Relaxed structures: Fm-3m MnO(100) on P42/mnm TiO2(110)

2 cells of MnO(100) on 2 of TiO2(110), with [01-1] along [001]; the film is strained by +3.3% and −4.0% in the plane and +0.4% along its normal. The learned potential PET-MAD placed the film on the substrate, for up to three pairs of terminations. DFT then relaxed up to 6 Å on each side of the interface, with the rest of the substrate held and the rest of the film rigid, and the same atoms of each slab alone.

The interface (36 Mn, 84 O and 24 Ti atoms), relaxed in r2SCAN+rVV10:
144
Lattice="5.9148 0 0 0 6.4877 0 0 0 51.84" pbc="T T F"
O 0.01 6.484 6.635
O 2.968 6.484 6.635
Ti 1.497 0.003 7.697
Ti 4.454 0.003 7.697
O 1.484 2.026 7.763
O 4.441 2.026 7.763
O 1.485 4.46 7.769
O 4.442 4.46 7.769
Ti 0.004 3.245 8.091
Ti 2.961 3.245 8.091
O 0 0.003 9.174
O 2.958 0.003 9.174
O 0 3.242 9.888
O 2.957 3.242 9.888
Ti 0.012 6.487 11.025
Ti 2.969 6.487 11.025
O 1.478 1.298 11.135
O 4.436 1.298 11.135
O 1.478 5.187 11.134
O 4.435 5.187 11.134
Ti 1.478 3.243 11.246
Ti 4.436 3.243 11.246
O 0 3.244 12.422
O 2.957 3.244 12.422
O 0 0 13.126
O 2.957 0 13.126
Ti 1.479 0 14.396
Ti 4.436 0 14.396
O 1.479 1.974 14.396
O 4.436 1.974 14.396
Ti 0 3.244 14.396
Ti 2.957 3.244 14.396
O 1.479 4.514 14.396
O 4.436 4.514 14.396
O 0 0 15.666
O 2.957 0 15.666
O 0 3.244 16.37
O 2.957 3.244 16.37
Ti 0 0 17.64
Ti 2.957 0 17.64
O 1.479 1.27 17.64
O 4.436 1.27 17.64
Ti 1.479 3.244 17.64
Ti 4.436 3.244 17.64
O 1.479 5.218 17.64
O 4.436 5.218 17.64
O 0 3.244 18.91
O 2.957 3.244 18.91
O 0 0 19.613
O 2.957 0 19.613
Ti 1.478 6.477 20.816
Ti 4.436 6.477 20.816
O 1.477 1.954 20.918
O 4.435 1.954 20.918
Ti 2.955 3.238 20.939
Ti 5.913 3.238 20.939
O 1.477 4.52 20.896
O 4.435 4.52 20.896
O 2.956 6.461 22.188
O 5.914 6.461 22.188
O 2.954 3.269 22.882
O 5.911 3.269 22.882
Ti 2.954 0.009 23.976
Ti 5.911 0.009 23.976
O 1.475 1.229 24.263
O 4.432 1.229 24.264
Ti 1.466 3.258 24.251
Ti 4.423 3.258 24.251
O 1.474 5.265 24.351
O 4.432 5.265 24.351
O 2.948 3.192 25.423
O 5.906 3.192 25.423
Mn 2.951 2.881 27.45
Mn 5.909 2.881 27.45
O 1.436 1.216 27.614
O 4.392 1.217 27.614
Mn 2.936 6.127 27.614
Mn 5.893 6.128 27.614
O 1.443 4.563 27.729
O 4.402 4.563 27.729
Mn 1.391 1.286 29.719
Mn 4.349 1.286 29.719
O 2.853 2.897 29.747
O 5.81 2.897 29.747
Mn 1.393 4.493 29.75
Mn 4.35 4.493 29.75
O 2.874 6.124 29.788
O 5.832 6.124 29.788
O 1.321 1.265 31.941
O 4.278 1.265 31.94
Mn 2.802 2.873 31.926
Mn 5.76 2.873 31.926
O 1.327 4.5 31.894
O 4.285 4.5 31.894
Mn 2.805 6.137 31.927
Mn 5.763 6.137 31.927
Mn 1.252 1.261 34.125
Mn 4.209 1.261 34.125
O 2.73 2.883 34.125
O 5.688 2.883 34.125
Mn 1.252 4.505 34.125
Mn 4.209 4.505 34.125
O 2.73 6.127 34.125
O 5.688 6.127 34.125
O 1.191 1.261 36.332
O 4.149 1.261 36.332
Mn 2.67 2.883 36.332
Mn 5.627 2.883 36.332
O 1.191 4.505 36.332
O 4.149 4.505 36.332
Mn 2.67 6.127 36.332
Mn 5.627 6.127 36.332
Mn 1.131 1.261 38.538
Mn 4.088 1.261 38.538
O 2.61 2.883 38.538
O 5.567 2.883 38.538
Mn 1.131 4.505 38.538
Mn 4.088 4.505 38.538
O 2.61 6.127 38.538
O 5.567 6.127 38.538
O 1.071 1.261 40.745
O 4.028 1.261 40.745
Mn 2.549 2.883 40.745
Mn 5.507 2.883 40.745
O 1.071 4.505 40.745
O 4.028 4.505 40.745
Mn 2.549 6.127 40.745
Mn 5.507 6.127 40.745
Mn 1.01 1.261 42.951
Mn 3.968 1.261 42.951
O 2.489 2.883 42.951
O 5.447 2.883 42.951
Mn 1.01 4.505 42.951
Mn 3.968 4.505 42.951
O 2.489 6.127 42.951
O 5.447 6.127 42.951
O 0.95 1.261 45.158
O 3.907 1.261 45.158
Mn 2.429 2.883 45.158
Mn 5.386 2.883 45.158
O 0.95 4.505 45.158
O 3.907 4.505 45.158
Mn 2.429 6.127 45.158
Mn 5.386 6.127 45.158

The strained slab of Fm-3m MnO(100) alone (36 Mn and 36 O atoms), relaxed in r2SCAN+rVV10:
72
Lattice="5.9148 0 0 0 6.4877 0 0 0 30.72" pbc="T T F"
O 1.44 1.248 6.554
O 4.397 1.248 6.554
Mn 2.933 2.87 6.562
Mn 5.891 2.87 6.562
O 1.44 4.492 6.554
O 4.397 4.492 6.554
Mn 2.933 6.114 6.562
Mn 5.891 6.114 6.562
Mn 1.385 1.248 8.729
Mn 4.343 1.248 8.729
O 2.865 2.87 8.735
O 5.822 2.87 8.735
Mn 1.385 4.492 8.729
Mn 4.343 4.492 8.729
O 2.865 6.114 8.735
O 5.822 6.114 8.735
O 1.325 1.248 10.945
O 4.283 1.248 10.945
Mn 2.803 2.87 10.944
Mn 5.761 2.87 10.944
O 1.325 4.492 10.945
O 4.283 4.492 10.945
Mn 2.803 6.114 10.944
Mn 5.761 6.114 10.944
Mn 1.264 1.248 13.153
Mn 4.221 1.248 13.153
O 2.743 2.87 13.153
O 5.7 2.87 13.153
Mn 1.264 4.492 13.153
Mn 4.221 4.492 13.153
O 2.743 6.114 13.153
O 5.7 6.114 13.153
O 1.204 1.248 15.36
O 4.161 1.248 15.36
Mn 2.682 2.87 15.36
Mn 5.64 2.87 15.36
O 1.204 4.492 15.36
O 4.161 4.492 15.36
Mn 2.682 6.114 15.36
Mn 5.64 6.114 15.36
Mn 1.143 1.248 17.567
Mn 4.101 1.248 17.567
O 2.622 2.87 17.567
O 5.579 2.87 17.567
Mn 1.143 4.492 17.567
Mn 4.101 4.492 17.567
O 2.622 6.114 17.567
O 5.579 6.114 17.567
O 1.083 1.248 19.773
O 4.04 1.248 19.773
Mn 2.562 2.87 19.773
Mn 5.519 2.87 19.773
O 1.083 4.492 19.773
O 4.04 4.492 19.773
Mn 2.562 6.114 19.773
Mn 5.519 6.114 19.773
Mn 1.023 1.248 21.98
Mn 3.98 1.248 21.98
O 2.501 2.87 21.98
O 5.459 2.87 21.98
Mn 1.023 4.492 21.98
Mn 3.98 4.492 21.98
O 2.501 6.114 21.98
O 5.459 6.114 21.98
O 0.962 1.248 24.186
O 3.92 1.248 24.186
Mn 2.441 2.87 24.186
Mn 5.399 2.87 24.186
O 0.962 4.492 24.186
O 3.92 4.492 24.186
Mn 2.441 6.114 24.186
Mn 5.399 6.114 24.186
